Relaxed point defects in ScIn7O12 (R3)

Each is one defect in a periodic cell, named by the atoms that it adds and removes. Nearby atoms may have rearranged, and its site needn't be the most stable one. Unless it was free, the lattice is the bulk crystal's, which may come from another functional.

In in place of one O atom (In22O35Sc3, charge +1), loosely relaxed in r2SCAN:
60
Lattice="-8.2254 -4.7489 0 -8.2254 4.7489 0 -2.7418 -1.583 -9.6965" pbc="T T T"
In -8.273 1.536 -9.552
In -8.267 -4.732 -9.288
In -11.012 0.009 -9.298
In -5.459 -0.014 -9.343
O -11.859 -1.797 -8.585
O -14.499 0.157 -8.558
O -12.055 1.735 -8.567
O -11.751 -4.611 -8.48
O -6.419 -1.734 -8.509
O -9.32 -3.097 -8.43
O -14.791 -3.239 -8.345
O -17.344 -1.709 -8.339
O -9.134 0.122 -8.243
Sc -13.724 -1.581 -7.85
Sc -8.24 -1.597 -7.527
Sc -2.79 -1.542 -7.544
In -11.029 -3.113 -6.96
In -5.477 -3.101 -6.999
In -8.253 1.577 -6.679
O -12.693 -0.138 -6.429
O -15.437 -1.39 -6.349
O -13.005 -2.893 -6.169
O -4.381 -1.548 -6.063
O -10.299 -4.882 -6.03
O -7.38 -3.004 -6.044
O -9.821 -1.633 -6.009
O -7.393 -0.193 -5.999
O -10.204 1.809 -5.995
In -8.384 -4.7 -5.293
In -10.933 -0.015 -5.196
In -5.44 0.073 -5.181
In -13.805 -1.242 -5.031
In -8.176 -1.58 -4.464
In -2.776 -1.599 -4.44
O -8.961 3.371 -3.682
O -8.907 -3.384 -3.622
O -11.729 -1.443 -3.62
O -6.257 -1.393 -3.627
O -9.337 -0.007 -3.645
O -3.864 0.018 -3.614
O -11.803 1.358 -3.619
O -6.29 1.431 -3.6
In -10.885 -3.177 -2.827
In -8.24 1.557 -2.772
In -5.513 -3.16 -2.748
In -13.72 -1.49 -2.554
In -10.891 0.014 -2.04
In -5.476 -0.037 -2.032
In -8.314 -4.749 -1.946
O -4.5 1.732 -1.265
O -7.078 -3.186 -1.194
O -10.145 -1.798 -1.224
O -4.691 -1.814 -1.215
O -7.407 0.206 -1.188
O -2.046 0.19 -1.244
O -9.813 1.646 -1.238
O -7.273 2.999 -1.216
O -12.87 0.017 -1.14
In -8.201 -1.583 -0.361
In -2.782 -1.58 -0.357

In in place of one O atom (In22O35Sc3, charge +3), loosely relaxed in r2SCAN:
60
Lattice="-8.2254 -4.7489 0 -8.2254 4.7489 0 -2.7418 -1.583 -9.6965" pbc="T T T"
In -8.268 1.537 -9.568
In -8.286 -4.726 -9.333
In -11.023 0.015 -9.332
In -5.446 0.01 -9.332
O -11.702 -4.643 -8.568
O -11.872 -1.785 -8.613
O -14.529 0.166 -8.564
O -12.076 1.693 -8.559
O -9.328 -3.079 -8.511
O -6.412 -1.713 -8.522
O -14.795 -3.226 -8.357
O -17.304 -1.697 -8.333
O -9.156 0.129 -8.291
Sc -13.731 -1.559 -7.868
Sc -8.248 -1.584 -7.563
Sc -2.782 -1.568 -7.566
In -10.981 -3.148 -7.024
In -5.5 -3.15 -6.996
In -8.233 1.596 -6.692
O -12.967 -3.085 -6.304
O -12.785 -0.204 -6.328
O -15.356 -1.423 -6.212
O -10.27 -4.904 -6.059
O -7.403 -3 -6.058
O -4.365 -1.62 -6.078
O -9.859 -1.619 -6.045
O -7.424 -0.2 -6.029
O -10.178 1.818 -6.001
In -8.36 -4.706 -5.29
In -10.952 0.022 -5.228
In -5.464 -0.042 -5.229
In -13.645 -1.621 -5.029
In -8.237 -1.577 -4.499
In -2.757 -1.57 -4.457
O -11.857 -1.422 -3.7
O -6.291 1.558 -3.69
O -8.962 -3.37 -3.621
O -6.322 -1.334 -3.63
O -9.375 -0.001 -3.645
O -3.892 0.035 -3.641
O -11.793 1.395 -3.611
O -8.958 3.411 -3.642
In -10.959 -3.129 -2.84
In -5.514 -3.082 -2.811
In -8.25 1.575 -2.806
In -13.833 -1.248 -2.537
In -5.482 0.037 -2.067
In -10.911 0.056 -2.055
In -8.396 -4.708 -1.961
O -7.102 -3.193 -1.26
O -10.17 -1.767 -1.255
O -2.108 0.216 -1.255
O -9.823 1.68 -1.252
O -4.566 1.838 -1.341
O -4.727 -1.768 -1.242
O -7.421 0.247 -1.236
O -7.314 3.092 -1.21
O -12.852 0.055 -1.09
In -8.21 -1.558 -0.412
In -2.814 -1.563 -0.353

In in place of one O atom (In22O35Sc3, charge +5), loosely relaxed in r2SCAN:
60
Lattice="-8.2254 -4.7489 0 -8.2254 4.7489 0 -2.7418 -1.583 -9.6965" pbc="T T T"
In -5.443 0.035 -9.463
In -10.885 0.015 -9.412
In -16.354 -0.029 -9.063
O -6.362 -1.703 -8.66
O -11.88 1.748 -8.692
O -14.315 0.074 -8.644
O -11.794 -4.527 -8.453
O -14.661 -3.079 -8.526
O -11.701 -1.704 -8.468
O -9.248 -3.165 -8.362
O -8.962 0.182 -8.424
O -17.23 -1.813 -8.304
Sc -2.719 -1.421 -7.793
Sc -13.554 -1.586 -7.642
Sc -8.17 -1.547 -7.641
In -13.587 1.647 -7.5
In -7.926 1.569 -7.014
In -10.893 -3.165 -6.909
O -10.155 -5.079 -6.099
O -7.173 -3.043 -6.135
O -12.811 -2.907 -6.06
O -4.285 -1.71 -6.095
O -9.727 -1.601 -6.072
O -15.2 -1.527 -6.092
O -7.315 -0.216 -6.093
O -12.79 0.013 -6.132
In -16.447 -0.005 -5.283
In -5.383 0.048 -5.273
In -10.962 -0.214 -5.143
In -13.634 1.566 -4.88
In -8.185 -1.535 -4.488
In -13.737 -1.678 -4.439
In -2.687 -1.465 -4.384
O -9.372 0.065 -3.763
O -8.958 -3.359 -3.728
O -6.205 -1.588 -3.669
O -14.658 0.102 -3.653
O -3.872 0.051 -3.669
O -6.31 1.299 -3.707
O -11.819 1.478 -3.71
O -8.937 3.317 -3.747
O -11.814 -1.379 -3.606
In -10.896 -3.13 -2.829
In -8.188 1.56 -2.799
In -5.532 -3.17 -2.254
In -16.429 -0.017 -2.109
In -5.435 0.078 -2.074
In -10.918 -0.033 -2.028
O -10.027 -1.773 -1.289
O -7.372 0.152 -1.251
O -1.917 0.18 -1.346
O -9.789 1.591 -1.318
O -4.307 1.664 -1.281
O -7.319 2.982 -1.305
O -4.735 -1.668 -1.082
O -12.785 0.194 -1.05
O -7.144 -3.32 -0.931
In -10.94 3.167 -0.628
In -13.674 -1.582 -0.344
In -8.157 -1.557 -0.301

In in place of one O atom (In22O35Sc3, charge -1), loosely relaxed in r2SCAN:
60
Lattice="-8.2254 -4.7489 0 -8.2254 4.7489 0 -2.7418 -1.583 -9.6965" pbc="T T T"
In -5.5 -0.04 -9.385
In -10.983 -0.014 -9.341
In -16.461 -0.047 -8.959
O -12.006 1.754 -8.688
O -6.455 -1.787 -8.614
O -14.415 0.084 -8.583
O -14.776 -3.201 -8.473
O -9.028 0.06 -8.467
O -17.342 -1.881 -8.435
O -11.82 -1.752 -8.424
O -9.33 -3.14 -8.286
O -11.926 -4.615 -8.249
Sc -13.732 -1.646 -7.584
Sc -8.231 -1.58 -7.569
Sc -2.729 -1.575 -7.621
In -5.423 -3.12 -7.345
In -8.255 1.519 -6.937
In -11.003 -3.169 -6.818
O -15.398 -1.548 -6.359
O -12.811 -0.008 -6.236
O -10.129 -4.969 -6.088
O -7.253 -3.031 -6.059
O -9.798 -1.605 -6.051
O -7.418 -0.221 -6.115
O -10.199 1.752 -6.135
O -12.942 -2.874 -6.006
O -4.453 -1.696 -6.007
In -16.405 -0.098 -5.17
In -10.924 -0.026 -5.224
In -5.493 0.067 -5.245
In -13.653 1.455 -4.618
In -8.239 -1.594 -4.487
In -10.903 3.18 -4.511
In -13.911 -1.484 -4.382
O -6.305 -1.321 -3.764
O -9.04 -3.384 -3.693
O -11.814 -1.399 -3.674
O -3.868 -0.012 -3.689
O -11.642 1.412 -3.676
O -9.349 -0.044 -3.647
O -6.316 1.369 -3.645
O -9.013 3.294 -3.616
In -10.993 -3.158 -2.828
In -8.231 1.514 -2.762
In -5.882 -3.379 -2.129
In -11.021 -0.042 -2.096
In -5.509 -0.036 -2.115
In -16.525 -0.064 -1.979
O -2.04 0.142 -1.278
O -4.384 1.559 -1.263
O -10.16 -1.797 -1.218
O -7.431 0.098 -1.195
O -9.853 1.517 -1.227
O -7.387 2.878 -1.213
O -4.871 -1.792 -1.08
O -12.814 0.127 -0.953
O -7.331 -3.336 -0.588
In -11.072 3.087 -0.591
In -13.712 -1.661 -0.309
In -8.296 -1.553 -0.206

In in place of one O atom (In22O35Sc3, charge -3), loosely relaxed in r2SCAN:
60
Lattice="-8.2254 -4.7489 0 -8.2254 4.7489 0 -2.7418 -1.583 -9.6965" pbc="T T T"
In -8.27 -4.731 -9.33
In -5.44 -0.055 -9.306
In -11.028 0.002 -9.242
O -11.73 -4.632 -8.457
O -17.364 -1.777 -8.491
O -11.908 -1.789 -8.529
O -12.083 1.698 -8.452
O -9.318 -3.091 -8.421
O -6.337 -1.732 -8.409
O -9.042 0.083 -8.443
O -14.841 -3.392 -8.336
O -14.599 0.383 -8.343
Sc -13.931 -1.548 -8.054
Sc -8.204 -1.597 -7.574
Sc -2.722 -1.572 -7.601
In -10.963 -3.152 -6.929
In -8.255 1.534 -6.922
In -13.683 1.595 -6.855
O -15.354 -1.52 -6.379
O -12.746 -0.23 -6.35
O -12.947 -3.148 -6.279
O -10.082 -4.913 -6.092
O -9.83 -1.555 -6.138
O -4.336 -1.553 -6.059
O -7.484 -0.235 -6.054
O -10.171 1.773 -6.136
O -7.401 -2.976 -5.979
In -10.95 0.039 -5.215
In -5.548 -0.037 -5.228
In -16.348 -0.046 -5.117
In -13.635 -1.702 -4.967
In -8.321 -1.583 -4.474
In -2.697 -1.497 -4.543
O -11.542 -1.507 -3.85
O -6.377 -1.318 -3.66
O -3.902 0.019 -3.665
O -6.429 1.296 -3.742
O -11.622 1.491 -3.687
O -9.03 3.338 -3.677
O -9.062 -3.36 -3.628
O -9.342 0.024 -3.6
In -5.409 -2.917 -2.864
In -10.997 -3.175 -2.749
In -14.049 -0.679 -2.727
In -8.278 1.612 -2.704
In -11.098 -0.006 -2.074
In -5.55 0.087 -2.107
In -8.266 -4.67 -1.937
O -10.188 -1.792 -1.199
O -4.688 -1.691 -1.214
O -1.966 0.144 -1.187
O -7.43 0.198 -1.176
O -9.933 1.552 -1.171
O -7.136 -3.047 -1.056
O -4.314 1.456 -1.139
O -7.627 2.908 -1.04
In -13.665 -1.632 -0.267
In -2.778 -1.596 -0.293
In -8.274 -1.516 -0.321
O -12.229 0.145 -0.242

In in place of one O atom (In22O35Sc3, charge +2, atomic moments summing to 0.8 μB), loosely relaxed in r2SCAN:
60
Lattice="-8.2254 -4.7489 0 -8.2254 4.7489 0 -2.7418 -1.583 -9.6965" pbc="T T T"
In -8.274 1.549 -9.53
In -8.268 -4.727 -9.298
In -11.011 0.004 -9.306
In -5.461 -0.007 -9.339
O -11.862 -1.794 -8.59
O -14.504 0.154 -8.557
O -12.053 1.716 -8.562
O -11.738 -4.62 -8.507
O -9.324 -3.09 -8.463
O -6.414 -1.733 -8.514
O -14.789 -3.232 -8.337
O -17.323 -1.691 -8.32
O -9.145 0.128 -8.249
Sc -13.719 -1.574 -7.84
Sc -8.241 -1.594 -7.539
Sc -2.787 -1.549 -7.546
In -11.015 -3.124 -6.979
In -5.483 -3.112 -6.995
In -8.237 1.583 -6.663
O -12.728 -0.152 -6.378
O -15.404 -1.396 -6.281
O -12.989 -2.937 -6.192
O -7.388 -3.006 -6.051
O -4.373 -1.568 -6.065
O -10.298 -4.886 -6.03
O -9.827 -1.632 -6.019
O -7.394 -0.198 -6.006
O -10.189 1.815 -5.99
In -8.384 -4.699 -5.292
In -10.926 -0.004 -5.206
In -5.439 0.044 -5.189
In -13.752 -1.353 -5.002
In -8.184 -1.583 -4.476
In -2.769 -1.593 -4.439
O -8.954 3.384 -3.657
O -8.908 -3.385 -3.613
O -11.77 -1.446 -3.644
O -6.269 -1.382 -3.621
O -9.342 -0.013 -3.641
O -3.869 0.019 -3.607
O -11.792 1.362 -3.61
O -6.285 1.476 -3.631
In -10.894 -3.168 -2.835
In -5.502 -3.146 -2.767
In -8.238 1.556 -2.781
In -13.729 -1.464 -2.517
In -10.891 0.024 -2.045
In -5.473 -0.027 -2.036
In -8.344 -4.748 -1.948
O -4.522 1.754 -1.258
O -7.081 -3.206 -1.221
O -10.153 -1.792 -1.233
O -4.697 -1.812 -1.217
O -7.408 0.214 -1.199
O -2.064 0.194 -1.242
O -9.808 1.653 -1.239
O -7.274 3.036 -1.209
O -12.87 0.021 -1.132
In -8.203 -1.584 -0.375
In -2.785 -1.58 -0.35

In in place of one O atom (In22O35Sc3, charge +4, atomic moments summing to 0.6 μB), loosely relaxed in r2SCAN:
60
Lattice="-8.2254 -4.7489 0 -8.2254 4.7489 0 -2.7418 -1.583 -9.6965" pbc="T T T"
In -10.901 -0.001 -9.413
In -5.452 0.038 -9.45
In -16.375 -0.025 -9.069
O -6.357 -1.717 -8.658
O -11.899 1.738 -8.697
O -14.336 0.05 -8.649
O -14.733 -3.132 -8.466
O -11.737 -1.718 -8.471
O -8.974 0.145 -8.46
O -11.787 -4.554 -8.449
O -9.257 -3.151 -8.378
O -17.261 -1.804 -8.339
Sc -2.73 -1.453 -7.75
Sc -13.615 -1.631 -7.641
Sc -8.166 -1.546 -7.639
In -13.602 1.609 -7.497
In -10.895 -3.154 -6.906
In -8.089 1.56 -6.93
O -10.142 -5.053 -6.1
O -7.171 -3.057 -6.129
O -12.822 -2.93 -6.083
O -4.313 -1.708 -6.093
O -9.708 -1.617 -6.075
O -15.214 -1.548 -6.089
O -7.325 -0.233 -6.081
O -12.815 -0.003 -6.119
In -16.431 -0.019 -5.266
In -10.832 -0.025 -5.266
In -5.399 0.049 -5.268
In -13.627 1.563 -4.873
In -13.656 -1.645 -4.477
In -8.189 -1.549 -4.484
In -2.669 -1.496 -4.425
O -8.943 -3.366 -3.711
O -6.204 -1.581 -3.666
O -11.713 -1.34 -3.714
O -9.324 0.048 -3.701
O -3.847 0.038 -3.679
O -6.264 1.342 -3.702
O -8.933 3.334 -3.716
O -14.644 0.094 -3.646
O -11.858 1.515 -3.631
In -10.895 -3.111 -2.849
In -8.157 1.571 -2.8
In -5.511 -3.167 -2.251
In -16.427 -0.015 -2.095
In -10.917 -0.03 -2.081
In -5.42 0.082 -2.081
O -10.047 -1.765 -1.271
O -7.359 0.148 -1.252
O -1.921 0.196 -1.34
O -9.786 1.589 -1.318
O -4.301 1.682 -1.301
O -7.319 2.985 -1.288
O -4.733 -1.657 -1.068
O -12.775 0.177 -1.053
O -7.139 -3.298 -0.952
In -10.932 3.169 -0.636
In -13.672 -1.586 -0.314
In -8.17 -1.555 -0.301

In in place of one O atom (In22O35Sc3, charge -2, atomic moments summing to 0.8 μB), loosely relaxed in r2SCAN:
60
Lattice="-8.2254 -4.7489 0 -8.2254 4.7489 0 -2.7418 -1.583 -9.6965" pbc="T T T"
In -8.265 -4.749 -9.34
In -5.443 -0.062 -9.308
In -11.031 0.013 -9.265
O -11.901 -1.793 -8.555
O -11.732 -4.635 -8.467
O -17.377 -1.784 -8.505
O -12.084 1.698 -8.458
O -9.321 -3.105 -8.437
O -6.36 -1.733 -8.409
O -9.065 0.075 -8.431
O -14.588 0.369 -8.362
O -14.856 -3.398 -8.342
Sc -13.922 -1.566 -8.097
Sc -8.218 -1.607 -7.564
Sc -2.732 -1.577 -7.592
In -10.989 -3.142 -6.951
In -8.278 1.51 -6.911
In -13.685 1.595 -6.867
O -15.411 -1.502 -6.46
O -12.969 -3.112 -6.277
O -12.751 -0.228 -6.336
O -10.122 -4.905 -6.09
O -9.857 -1.581 -6.078
O -10.177 1.772 -6.104
O -7.41 -2.973 -5.993
O -4.339 -1.564 -6.046
O -7.476 -0.237 -6.044
In -16.402 -0.029 -5.182
In -10.969 0.026 -5.179
In -5.524 -0.024 -5.221
In -13.778 -1.659 -5.047
In -8.284 -1.589 -4.47
In -2.684 -1.502 -4.52
O -11.695 -1.411 -3.697
O -3.877 0.031 -3.663
O -6.383 1.327 -3.734
O -8.985 3.369 -3.666
O -9.028 -3.365 -3.6
O -6.358 -1.298 -3.643
O -9.332 0.001 -3.594
O -11.572 1.494 -3.634
In -5.403 -2.935 -2.896
In -10.993 -3.15 -2.751
In -13.936 -0.738 -2.693
In -8.242 1.604 -2.726
In -5.526 0.075 -2.09
In -10.987 0.027 -2.034
In -8.292 -4.708 -1.928
O -10.156 -1.799 -1.203
O -4.7 -1.72 -1.214
O -1.987 0.145 -1.192
O -7.425 0.195 -1.184
O -9.885 1.605 -1.169
O -7.138 -3.114 -1.096
O -4.315 1.471 -1.141
O -7.606 2.936 -1.067
In -2.794 -1.584 -0.289
In -8.24 -1.546 -0.333
O -12.214 0.134 -0.293
In -13.677 -1.641 -0.241
